Relaxed structures: Ni3AuSb8

One point defect at a time was put into Ni3AuSb8: Sb-on-Ni antisite; Ni-on-Sb antisite (next to 3 Ni and 1 Sb); Sb-on-Au antisite. The perfect cell has 48 atoms. Its lattice was held, and the atoms relaxed.

Ni3AuSb8 (R-3), relaxed in PBEsol:
{"group": "R-3", "cell": {"a": 8.956, "c": 10.896}, "sites": [["Au", "3b", 0, 0, 0.5], ["Ni", "9d", 0, 0.5, 0.5], ["Sb", "6c", 0, 0, 0.1331], ["Sb", "18f", 0.0088, 0.2688, 0.6295]]}

Ni3AuSb8 (R-3), relaxed in r2SCAN+rVV10:
{"group": "R-3", "cell": {"a": 8.995, "c": 10.949}, "sites": [["Au", "3b", 0, 0, 0.5], ["Ni", "9d", 0, 0.5, 0.5], ["Sb", "6c", 0, 0, 0.1315], ["Sb", "18f", 0.0071, 0.7397, 0.6298]]}

A neutral Sb-on-Ni antisite in Ni3AuSb8 (R-3), 48-atom cell, relaxed in r2SCAN:
{"group": "P-1", "cell": {"a": 11.006, "b": 11.058, "c": 11.058, "alpha": 109.57, "beta": 109.38, "gamma": 109.38}, "sites": [["Au", "2i", 0.2495, 0.5035, 0.2507], ["Au", "2i", 0.2534, 0.0025, 0.7453], ["Ni", "1e", 0.5, 0.5, 0], ["Ni", "1f", 0.5, 0, 0.5], ["Ni", "1g", 0, 0.5, 0.5], ["Ni", "2i", 0.0006, 0.748, 0.2509], ["Ni", "2i", 0.2513, 0.7463, 0.9995], ["Ni", "2i", 0.2543, 0.2541, 0.5063], ["Ni", "2i", 0.4913, 0.748, 0.7462], ["Sb", "1a", 0, 0, 0], ["Sb", "2i", 0.0139, 0.6375, 0.0135], ["Sb", "2i", 0.0141, 0.1386, 0.5155], ["Sb", "2i", 0.1155, 0.4976, 0.7484], ["Sb", "2i", 0.1263, 0.3747, 0.3891], ["Sb", "2i", 0.1329, 0.0011, 0.2794], ["Sb", "2i", 0.1409, 0.8595, 0.8711], ["Sb", "2i", 0.2463, 0.7338, 0.6189], ["Sb", "2i", 0.2494, 0.2632, 0.874], ["Sb", "2i", 0.2512, 0.764, 0.3759], ["Sb", "2i", 0.2819, 0.2662, 0.1393], ["Sb", "2i", 0.3738, 0.6234, 0.1088], ["Sb", "2i", 0.378, 0.4982, 0.7511], ["Sb", "2i", 0.3817, 0.9999, 0.2488], ["Sb", "2i", 0.3831, 0.1307, 0.6165], ["Sb", "2i", 0.4856, 0.862, 0.9862], ["Sb", "2i", 0.489, 0.3636, 0.4882]]}

A neutral Sb-on-Ni antisite in Ni3AuSb8 (R-3), 48-atom cell, relaxed in PBEsol:
{"group": "P-1", "cell": {"a": 10.896, "b": 10.961, "c": 10.961, "alpha": 109.59, "beta": 109.35, "gamma": 109.35}, "sites": [["Au", "2i", 0.2483, 0.5032, 0.2506], ["Au", "2i", 0.2539, 0.0033, 0.7451], ["Ni", "1e", 0.5, 0.5, 0], ["Ni", "1f", 0.5, 0, 0.5], ["Ni", "1g", 0, 0.5, 0.5], ["Ni", "2i", 0.0001, 0.2525, 0.7495], ["Ni", "2i", 0.2517, 0.7465, 0.0006], ["Ni", "2i", 0.2545, 0.2546, 0.5068], ["Ni", "2i", 0.4907, 0.7481, 0.7457], ["Sb", "1a", 0, 0, 0], ["Sb", "2i", 0.0142, 0.1402, 0.5158], ["Sb", "2i", 0.0144, 0.6395, 0.0143], ["Sb", "2i", 0.113, 0.4982, 0.7485], ["Sb", "2i", 0.1281, 0.3761, 0.3911], ["Sb", "2i", 0.1316, 0.0013, 0.2801], ["Sb", "2i", 0.1427, 0.8604, 0.8721], ["Sb", "2i", 0.2455, 0.7337, 0.6198], ["Sb", "2i", 0.2496, 0.2636, 0.8725], ["Sb", "2i", 0.2514, 0.765, 0.3748], ["Sb", "2i", 0.2822, 0.2661, 0.1404], ["Sb", "2i", 0.3714, 0.6208, 0.1068], ["Sb", "2i", 0.3792, 0.4985, 0.7514], ["Sb", "2i", 0.3833, 0.131, 0.6157], ["Sb", "2i", 0.384, 0.0001, 0.2488], ["Sb", "2i", 0.4856, 0.8604, 0.9859], ["Sb", "2i", 0.4893, 0.3622, 0.4881]]}

A neutral Sb-on-Ni antisite in Ni3AuSb8 (R-3), 48-atom cell, relaxed in r2SCAN+rVV10:
{"group": "P-1", "cell": {"a": 10.949, "b": 11.009, "c": 11.009, "alpha": 109.58, "beta": 109.36, "gamma": 109.36}, "sites": [["Au", "2i", 0.0014, 0.7473, 0.2507], ["Au", "2i", 0.4919, 0.7426, 0.7453], ["Ni", "1e", 0.5, 0.5, 0], ["Ni", "1f", 0.5, 0, 0.5], ["Ni", "1g", 0, 0.5, 0.5], ["Ni", "2i", 0.2504, 0.5028, 0.2507], ["Ni", "2i", 0.2515, 0.7465, 0.0002], ["Ni", "2i", 0.252, 0.2521, 0.5063], ["Ni", "2i", 0.2549, 0.998, 0.7462], ["Sb", "1a", 0, 0, 0], ["Sb", "2i", 0.0003, 0.6243, 0.9865], ["Sb", "2i", 0.0009, 0.8752, 0.5119], ["Sb", "2i", 0.1244, 0.6115, 0.3755], ["Sb", "2i", 0.1333, 0.7511, 0.7512], ["Sb", "2i", 0.1421, 0.1264, 0.8604], ["Sb", "2i", 0.147, 0.2781, 0.2792], ["Sb", "2i", 0.2332, 0.4855, 0.6163], ["Sb", "2i", 0.2627, 0.0143, 0.3892], ["Sb", "2i", 0.2648, 0.5144, 0.8914], ["Sb", "2i", 0.2697, 0.9884, 0.1285], ["Sb", "2i", 0.3666, 0.7493, 0.2515], ["Sb", "2i", 0.3728, 0.2527, 0.7512], ["Sb", "2i", 0.373, 0.8851, 0.6191], ["Sb", "2i", 0.3755, 0.3893, 0.1261], ["Sb", "2i", 0.4986, 0.6234, 0.4845], ["Sb", "2i", 0.4995, 0.8755, 0.0137]]}

A neutral Ni-on-Sb antisite (next to 3 Ni and 1 Sb) in Ni3AuSb8 (R-3), 48-atom cell, relaxed in r2SCAN:
{"group": "R3", "cell": {"a": 18.067, "c": 11.006}, "sites": [["Au", "3a", 0, 0, 0.4986], ["Au", "9b", 0.1665, 0.3335, 0.8329], ["Ni", "3a", 0, 0, 0.1311], ["Ni", "9b", 0.0003, 0.7516, 0.4997], ["Ni", "9b", 0.0008, 0.2492, 0.4983], ["Ni", "9b", 0.0832, 0.9147, 0.1641], ["Ni", "9b", 0.1661, 0.0835, 0.8355], ["Sb", "3a", 0, 0, 0.9008], ["Sb", "9b", 0.0037, 0.1312, 0.3635], ["Sb", "9b", 0.0046, 0.6348, 0.3692], ["Sb", "9b", 0.032, 0.202, 0.7035], ["Sb", "9b", 0.0349, 0.3349, 0.9639], ["Sb", "9b", 0.0373, 0.8359, 0.963], ["Sb", "9b", 0.1322, 0.1285, 0.6318], ["Sb", "9b", 0.1632, 0.699, 0.9611], ["Sb", "9b", 0.1664, 0.3335, 0.4635], ["Sb", "9b", 0.1676, 0.3354, 0.2007], ["Sb", "9b", 0.1736, 0.4704, 0.7058]]}

A neutral Ni-on-Sb antisite (next to 3 Ni and 1 Sb) in Ni3AuSb8 (R-3), 48-atom cell, relaxed in PBEsol:
{"group": "R3", "cell": {"a": 17.913, "c": 10.896}, "sites": [["Au", "3a", 0, 0, 0.4987], ["Au", "9b", 0.1663, 0.3337, 0.8325], ["Ni", "3a", 0, 0, 0.1347], ["Ni", "9b", 0.0001, 0.7515, 0.4999], ["Ni", "9b", 0.0007, 0.2491, 0.498], ["Ni", "9b", 0.082, 0.9148, 0.1638], ["Ni", "9b", 0.1659, 0.0835, 0.8349], ["Sb", "3a", 0, 0, 0.9012], ["Sb", "9b", 0.0045, 0.1319, 0.364], ["Sb", "9b", 0.0057, 0.6357, 0.3702], ["Sb", "9b", 0.0311, 0.2023, 0.7038], ["Sb", "9b", 0.0347, 0.3351, 0.9634], ["Sb", "9b", 0.0375, 0.8365, 0.9619], ["Sb", "9b", 0.1329, 0.1283, 0.631], ["Sb", "9b", 0.1621, 0.6985, 0.9609], ["Sb", "9b", 0.1665, 0.3335, 0.4656], ["Sb", "9b", 0.167, 0.3343, 0.1986], ["Sb", "9b", 0.1758, 0.4721, 0.7067]]}

A neutral Ni-on-Sb antisite (next to 3 Ni and 1 Sb) in Ni3AuSb8 (R-3), 48-atom cell, relaxed in r2SCAN+rVV10:
{"group": "R3", "cell": {"a": 17.989, "c": 10.949}, "sites": [["Au", "3a", 0, 0, 0.5013], ["Au", "9b", 0.0002, 0.4998, 0.5005], ["Ni", "3a", 0, 0, 0.8675], ["Ni", "9b", 0.0826, 0.9165, 0.1646], ["Ni", "9b", 0.0849, 0.6669, 0.167], ["Ni", "9b", 0.085, 0.4175, 0.1684], ["Ni", "9b", 0.1681, 0.0852, 0.8359], ["Sb", "3a", 0, 0, 0.0995], ["Sb", "9b", 0.0003, 0.4998, 0.8695], ["Sb", "9b", 0.0016, 0.3683, 0.3696], ["Sb", "9b", 0.0018, 0.5008, 0.1332], ["Sb", "9b", 0.0039, 0.8716, 0.3685], ["Sb", "9b", 0.0323, 0.8297, 0.7057], ["Sb", "9b", 0.0366, 0.1961, 0.9607], ["Sb", "9b", 0.0366, 0.6985, 0.9639], ["Sb", "9b", 0.1312, 0.0038, 0.6363], ["Sb", "9b", 0.1631, 0.4645, 0.9631], ["Sb", "9b", 0.1694, 0.704, 0.7038]]}

A neutral Sb-on-Au antisite in Ni3AuSb8 (R-3), 48-atom cell, relaxed in r2SCAN:
{"group": "R-3", "cell": {"a": 18.067, "c": 11.006}, "sites": [["Au", "9d", 0, 0.5, 0.5], ["Ni", "18f", 0.0004, 0.7483, 0.4994], ["Ni", "18f", 0.0835, 0.167, 0.1647], ["Sb", "3b", 0, 0, 0.5], ["Sb", "6c", 0, 0, 0.1313], ["Sb", "18f", 0.0008, 0.5005, 0.8685], ["Sb", "18f", 0.0018, 0.6322, 0.3703], ["Sb", "18f", 0.0043, 0.1423, 0.3625], ["Sb", "18f", 0.0321, 0.2019, 0.7024], ["Sb", "18f", 0.0373, 0.8377, 0.963]]}

A neutral Sb-on-Au antisite in Ni3AuSb8 (R-3), 48-atom cell, relaxed in PBEsol:
{"group": "R-3", "cell": {"a": 17.913, "c": 10.896}, "sites": [["Au", "9d", 0, 0.5, 0.5], ["Ni", "18f", 0.0003, 0.748, 0.4991], ["Ni", "18f", 0.0832, 0.9163, 0.1647], ["Sb", "3b", 0, 0, 0.5], ["Sb", "6c", 0, 0, 0.1335], ["Sb", "18f", 0.0009, 0.5005, 0.8665], ["Sb", "18f", 0.0023, 0.6326, 0.3705], ["Sb", "18f", 0.0051, 0.1432, 0.3629], ["Sb", "18f", 0.0314, 0.2023, 0.7029], ["Sb", "18f", 0.0376, 0.839, 0.9619]]}

A neutral Sb-on-Au antisite in Ni3AuSb8 (R-3), 48-atom cell, relaxed in r2SCAN+rVV10:
{"group": "R-3", "cell": {"a": 17.989, "c": 10.949}, "sites": [["Au", "9d", 0, 0.5, 0.5], ["Ni", "18f", 0.0004, 0.2522, 0.4992], ["Ni", "18f", 0.0835, 0.167, 0.1647], ["Sb", "3b", 0, 0, 0.5], ["Sb", "6c", 0, 0, 0.1318], ["Sb", "18f", 0.0009, 0.5003, 0.868], ["Sb", "18f", 0.0019, 0.3697, 0.3703], ["Sb", "18f", 0.0045, 0.8621, 0.3628], ["Sb", "18f", 0.0321, 0.8301, 0.7026], ["Sb", "18f", 0.0373, 0.1994, 0.9627]]}
